Relaxed structures: P-1 Mg2V2O7(010) on Pnna GeAsSe(001)

2 cells of Mg2V2O7(010) on 2 of GeAsSe(001), with [100] along [100]; the film is strained by +3.7% and −1.1% in the plane and −0.8% along its normal. The learned potential PET-MAD placed the film on the substrate, for up to three pairs of terminations. DFT then relaxed up to 6 Å on each side of the interface, with the rest of the substrate held and the rest of the film rigid, and the same atoms of each slab alone.

The interface (32 As, 32 Ge, 32 Mg, 112 O, 32 Se and 32 V atoms), relaxed in r2SCAN+rVV10:
272
Lattice="5.0911 0 0 0 20.3777 0 0 0 57.6" pbc="T T F"
Se 4.739 1.583 6.927
Se 2.9 8.609 6.925
Se 4.739 11.772 6.927
Se 2.9 18.798 6.925
As 2.148 4.232 7.203
As 0.402 5.965 7.201
As 2.148 14.42 7.203
As 0.402 16.154 7.201
Ge 3.823 0 8.409
Ge 3.823 10.189 8.409
Ge 1.03 2.556 8.601
Ge 1.521 7.64 8.603
Ge 1.03 12.745 8.601
Ge 1.521 17.829 8.603
Ge 3.821 5.096 8.805
Ge 3.821 15.285 8.805
As 2.145 0.879 10.001
As 0.406 9.315 10.007
As 2.145 11.068 10.001
As 0.406 19.503 10.007
Se 4.718 3.491 10.281
Se 2.925 6.698 10.28
Se 4.718 13.68 10.281
Se 2.925 16.887 10.28
Se 2.181 3.502 12.904
Se 0.365 6.687 12.904
Se 2.181 13.691 12.904
Se 0.365 16.875 12.904
As 4.691 0.873 13.139
As 2.945 9.316 13.139
As 4.691 11.062 13.139
As 2.945 19.505 13.139
Ge 1.273 5.094 14.39
Ge 1.273 15.283 14.39
Ge 3.595 2.547 14.565
Ge 4.041 7.642 14.565
Ge 3.595 12.736 14.565
Ge 4.041 17.831 14.565
Ge 1.273 0 14.741
Ge 1.273 10.189 14.741
As 4.691 4.222 15.992
As 2.945 5.967 15.992
As 4.691 14.411 15.992
As 2.945 16.156 15.992
Se 2.181 1.592 16.227
Se 0.365 8.597 16.227
Se 2.181 11.781 16.227
Se 0.365 18.785 16.227
Se 4.726 1.592 18.825
Se 2.91 8.597 18.825
Se 4.726 11.781 18.825
Se 2.91 18.785 18.825
As 2.146 4.222 19.06
As 0.4 5.967 19.06
As 2.146 14.411 19.06
As 0.4 16.156 19.06
Ge 3.818 0 20.311
Ge 3.818 10.189 20.311
Ge 1.05 2.547 20.487
Ge 1.496 7.642 20.487
Ge 1.05 12.736 20.487
Ge 1.496 17.831 20.487
Ge 3.818 5.094 20.662
Ge 3.818 15.283 20.662
As 2.146 0.873 21.913
As 0.4 9.316 21.913
As 2.146 11.062 21.913
As 0.4 19.505 21.913
Se 4.726 3.502 22.148
Se 2.91 6.687 22.148
Se 4.726 13.691 22.148
Se 2.91 16.875 22.148
Se 0.369 16.876 24.595
Se 2.17 13.587 24.715
Se 2.224 3.554 24.891
As 2.954 19.535 24.909
As 4.692 0.899 25.002
Se 0.411 6.705 25.036
As 4.715 10.969 25.172
As 2.951 9.248 25.257
Ge 1.255 15.275 26.083
Ge 4.039 17.806 26.262
Ge 3.59 12.745 26.437
Ge 3.619 2.514 26.508
Ge 1.31 5.056 26.464
Ge 1.274 20.317 26.545
Ge 4.084 7.623 26.714
Ge 1.294 10.192 26.842
As 4.696 14.494 27.737
As 2.909 16.176 27.678
As 4.734 4.094 28.021
Se 0.328 18.706 27.972
Se 2.127 1.502 28.092
As 3.023 5.87 28.082
Se 2.239 11.882 28.193
Se 0.363 8.646 28.375
O 2.608 3.184 30.586
O 0.005 13.267 30.636
O 4.332 0.077 30.83
O 0.657 5.272 30.759
O 3.207 15.384 30.778
O 1.71 10.235 30.861
O 3.297 8.018 31.169
O 0.795 18.202 31.165
Mg 2.902 1.349 31.4
V 1.758 4.269 31.547
Mg 4.266 6.342 31.509
Mg 0.305 11.491 31.474
Mg 1.754 16.512 31.514
V 4.307 14.402 31.588
V 2.691 9.385 31.905
V 0.195 19.59 31.882
O 1.516 0.204 32.406
O 2.883 5.23 32.445
O 4.006 10.375 32.45
O 0.372 15.383 32.434
O 0.879 3.145 32.565
O 3.41 13.332 32.645
O 3.676 1.626 33.225
O 4.167 19.109 33.243
O 4.97 6.709 33.323
O 1.587 8.899 33.27
O 1.106 11.788 33.265
O 2.456 16.898 33.318
V 4.983 2.541 33.889
V 2.406 12.708 33.941
Mg 2.416 0.509 34.343
V 0.741 7.769 34.313
V 3.319 17.979 34.286
Mg 3.436 5.533 34.427
Mg 4.93 10.678 34.378
Mg 0.903 15.721 34.425
O 4.45 3.868 34.661
O 1.875 14.035 34.713
O 0.937 1.71 34.95
O 3.462 11.878 34.99
O 2.118 7.003 35.089
O 4.766 8.817 35.143
O 4.679 17.206 35.078
O 2.246 19.018 35.115
O 2.086 4.506 35.615
O 4.62 14.7 35.603
O 4.753 6.347 35.919
O 2.21 16.537 35.923
O 3.291 1.331 36.041
O 0.746 11.52 36.041
V 1.095 5.549 36.54
Mg 3.388 7.796 36.537
V 3.641 15.738 36.54
Mg 0.842 17.985 36.537
Mg 1.804 2.681 36.576
O 2.253 9.425 36.608
Mg 4.349 12.87 36.576
O 4.798 19.614 36.608
V 4.248 0.615 37.263
V 1.702 10.804 37.263
O 0.363 4.197 37.433
O 2.908 14.386 37.433
O 1.95 6.464 37.67
O 4.495 16.652 37.67
O 0.552 1.488 37.787
O 3.098 11.677 37.787
O 2.954 2.892 38.291
O 0.408 13.081 38.291
O 4.08 8.114 38.41
O 1.534 18.303 38.41
O 3.138 0.182 38.636
O 0.592 10.371 38.636
V 4.345 3.774 38.809
V 1.799 13.963 38.809
Mg 1.692 1.714 39.504
O 3.788 5.153 39.454
Mg 2.654 6.781 39.537
V 4.944 9.031 39.532
Mg 4.238 11.903 39.504
O 1.242 15.342 39.454
Mg 0.108 16.97 39.537
V 2.399 19.22 39.532
O 0.213 3.066 40.033
O 2.759 13.255 40.033
O 1.3 8.272 40.202
O 3.845 18.461 40.202
O 3.888 10.034 40.425
O 1.342 20.223 40.425
O 1.373 5.777 40.77
O 3.919 15.966 40.77
O 3.951 7.534 41.001
O 1.405 17.723 41.001
O 2.509 2.561 41.161
O 5.054 12.75 41.161
O 4.016 0.466 41.728
Mg 1.022 3.91 41.696
V 0.313 6.778 41.66
Mg 2.605 9.025 41.657
O 1.47 10.655 41.728
Mg 3.567 14.099 41.696
V 2.858 16.967 41.66
Mg 0.06 19.214 41.657
V 3.465 1.844 42.383
V 0.92 12.033 42.383
O 4.671 5.426 42.553
O 2.126 15.615 42.553
O 1.167 7.693 42.79
O 3.713 17.882 42.79
O 4.861 2.717 42.907
O 2.316 12.906 42.907
O 2.171 4.121 43.41
O 4.717 14.31 43.41
O 3.297 9.343 43.53
O 0.752 19.532 43.53
O 2.356 1.411 43.756
O 4.901 11.6 43.756
V 3.563 5.003 43.929
V 1.017 15.192 43.929
Mg 0.91 2.943 44.624
O 3.006 6.383 44.574
Mg 3.455 13.132 44.624
O 0.46 16.571 44.574
V 1.616 0.072 44.652
Mg 1.872 8.011 44.657
V 4.162 10.261 44.652
Mg 4.417 18.2 44.657
O 4.522 4.295 45.153
O 1.977 14.484 45.153
O 0.517 9.501 45.322
O 3.063 19.69 45.322
O 0.617 1.108 45.565
O 3.162 11.297 45.565
O 0.497 7 46.054
O 3.144 8.79 46.125
O 3.043 17.189 46.054
O 0.599 18.979 46.125
O 1.794 3.911 46.237
O 4.339 14.1 46.237
O 3.336 1.739 46.609
O 0.79 11.928 46.609
Mg 4.384 0.088 46.802
Mg 0.329 5.14 46.836
Mg 1.839 10.277 46.802
Mg 2.874 15.329 46.836
V 4.524 8.034 46.907
V 1.978 18.223 46.907
V 2.823 3.1 47.332
V 0.278 13.289 47.332
O 4.158 4.012 47.939
O 0.308 9.086 47.889
O 1.612 14.201 47.939
O 2.854 19.275 47.889
O 3.705 6.893 47.951
O 1.159 17.082 47.951
O 1.819 2.584 48.674
O 4.365 12.772 48.674
O 4.958 0.405 48.784
O 1.262 5.436 48.775
O 2.413 10.594 48.784
O 3.807 15.625 48.775
V 2.591 6.408 49.322
V 0.045 16.597 49.322
V 0.99 1.387 49.677
Mg 4.988 4.24 49.724
Mg 1.02 9.468 49.684
V 3.536 11.576 49.677
Mg 2.442 14.429 49.724
Mg 3.566 19.657 49.684
O 1.985 7.784 50.054
O 4.53 17.973 50.054
O 3.564 5.52 50.34
O 1.018 15.709 50.34
O 2.121 0.397 50.426
O 4.667 10.586 50.426
O 0.144 2.468 50.641
O 2.69 12.657 50.641

The strained slab of P-1 Mg2V2O7(010) alone (32 Mg, 112 O and 32 V atoms), relaxed in r2SCAN+rVV10:
176
Lattice="5.0911 0 0 0 20.3777 0 0 0 33.6" pbc="T T F"
O 2.557 3.118 6.773
O 0.013 13.308 6.772
O 4.282 0.074 7.04
O 0.637 5.228 6.955
O 1.736 10.264 7.041
O 3.182 15.416 6.956
O 3.311 8.019 7.352
O 0.767 18.208 7.351
Mg 2.876 1.347 7.654
V 1.747 4.232 7.729
Mg 4.276 6.333 7.716
Mg 0.329 11.537 7.654
V 4.293 14.421 7.729
Mg 1.73 16.521 7.716
V 2.706 9.396 8.079
V 0.161 19.584 8.078
O 1.481 0.193 8.621
O 2.888 5.2 8.614
O 4.026 10.382 8.621
O 0.342 15.389 8.614
O 0.876 3.12 8.777
O 3.424 13.305 8.775
O 1.595 8.905 9.445
O 4.142 19.093 9.444
O 3.662 1.616 9.453
O 4.971 6.711 9.522
O 1.116 11.805 9.453
O 2.426 16.899 9.522
V 4.977 2.534 10.1
V 2.433 12.722 10.099
V 0.755 7.778 10.496
V 3.301 17.967 10.495
Mg 2.399 0.496 10.559
Mg 3.434 5.53 10.611
Mg 4.945 10.685 10.559
Mg 0.889 15.719 10.611
O 4.453 3.871 10.86
O 1.91 14.061 10.857
O 0.93 1.705 11.164
O 3.476 11.894 11.164
O 2.125 7.008 11.275
O 4.782 8.821 11.33
O 4.671 17.196 11.275
O 2.236 19.01 11.329
O 2.088 4.504 11.809
O 4.634 14.693 11.809
O 4.757 6.341 12.121
O 2.211 16.53 12.121
O 3.293 1.324 12.24
O 0.747 11.513 12.24
V 1.097 5.541 12.739
Mg 3.389 7.788 12.736
V 3.643 15.73 12.739
Mg 0.844 17.977 12.736
Mg 1.806 2.674 12.774
O 2.255 9.418 12.806
Mg 4.351 12.863 12.774
O 4.8 19.607 12.806
V 4.249 0.607 13.462
V 1.704 10.796 13.462
O 0.364 4.19 13.631
O 2.91 14.379 13.631
O 1.951 6.456 13.868
O 4.497 16.645 13.868
O 0.554 1.48 13.986
O 3.1 11.669 13.986
O 2.955 2.885 14.489
O 0.41 13.073 14.489
O 4.081 8.107 14.609
O 1.536 18.296 14.609
O 3.14 0.174 14.835
O 0.594 10.363 14.835
V 4.347 3.767 15.008
V 1.801 13.955 15.008
Mg 1.694 1.707 15.702
O 3.789 5.146 15.653
Mg 2.656 6.774 15.735
V 4.946 9.024 15.73
Mg 4.239 11.896 15.702
O 1.244 15.335 15.653
Mg 0.11 16.963 15.735
V 2.4 19.213 15.73
O 0.215 3.058 16.232
O 2.761 13.247 16.232
O 1.301 8.264 16.4
O 3.847 18.453 16.4
O 3.889 10.027 16.624
O 1.344 20.215 16.624
O 1.375 5.769 16.969
O 3.921 15.958 16.969
O 3.953 7.527 17.199
O 1.407 17.716 17.199
O 2.511 2.553 17.36
O 5.056 12.742 17.36
O 4.018 0.458 17.926
Mg 1.023 3.903 17.894
V 0.315 6.77 17.858
Mg 2.607 9.018 17.855
O 1.472 10.647 17.926
Mg 3.569 14.092 17.894
V 2.86 16.959 17.858
Mg 0.061 19.207 17.855
V 3.467 1.837 18.582
V 0.921 12.025 18.582
O 4.673 5.419 18.751
O 2.127 15.608 18.751
O 1.169 7.685 18.988
O 3.715 17.874 18.988
O 4.863 2.709 19.106
O 2.317 12.898 19.106
O 2.173 4.114 19.609
O 4.718 14.303 19.609
O 3.299 9.336 19.729
O 0.754 19.525 19.729
O 2.357 1.404 19.954
O 4.903 11.593 19.954
V 3.564 4.996 20.128
V 1.019 15.184 20.128
V 1.618 0.064 20.85
Mg 0.911 2.936 20.822
O 3.007 6.375 20.773
V 4.164 10.253 20.85
Mg 3.457 13.125 20.822
O 0.462 16.564 20.773
Mg 1.873 8.003 20.855
Mg 4.419 18.192 20.855
O 4.524 4.288 21.352
O 1.978 14.476 21.352
O 0.519 9.494 21.52
O 3.065 19.683 21.52
O 0.618 1.101 21.763
O 3.164 11.289 21.763
O 0.499 6.993 22.253
O 3.146 8.783 22.324
O 3.045 17.182 22.253
O 0.6 18.972 22.324
O 1.795 3.904 22.436
O 4.341 14.093 22.436
O 3.338 1.731 22.808
O 0.792 11.92 22.808
Mg 4.386 0.081 23
Mg 0.331 5.133 23.035
Mg 1.84 10.27 23
Mg 2.876 15.322 23.035
V 4.526 8.027 23.106
V 1.98 18.215 23.106
V 2.825 3.093 23.531
V 0.279 13.282 23.531
O 4.159 4.004 24.138
O 3.707 6.886 24.149
O 0.31 9.079 24.087
O 1.614 14.193 24.138
O 1.161 17.075 24.149
O 2.856 19.268 24.087
O 1.821 2.576 24.872
O 4.367 12.765 24.872
O 4.96 0.398 24.983
O 1.264 5.428 24.974
O 2.415 10.586 24.983
O 3.809 15.617 24.974
V 2.593 6.401 25.52
V 0.047 16.589 25.52
V 0.992 1.38 25.875
Mg 4.989 4.232 25.923
Mg 1.022 9.46 25.883
V 3.538 11.569 25.875
Mg 2.444 14.421 25.923
Mg 3.568 19.649 25.883
O 1.986 7.776 26.253
O 4.532 17.965 26.253
O 3.566 5.513 26.538
O 1.02 15.702 26.538
O 2.123 0.389 26.625
O 4.668 10.578 26.625
O 0.146 2.461 26.839
O 2.692 12.65 26.839
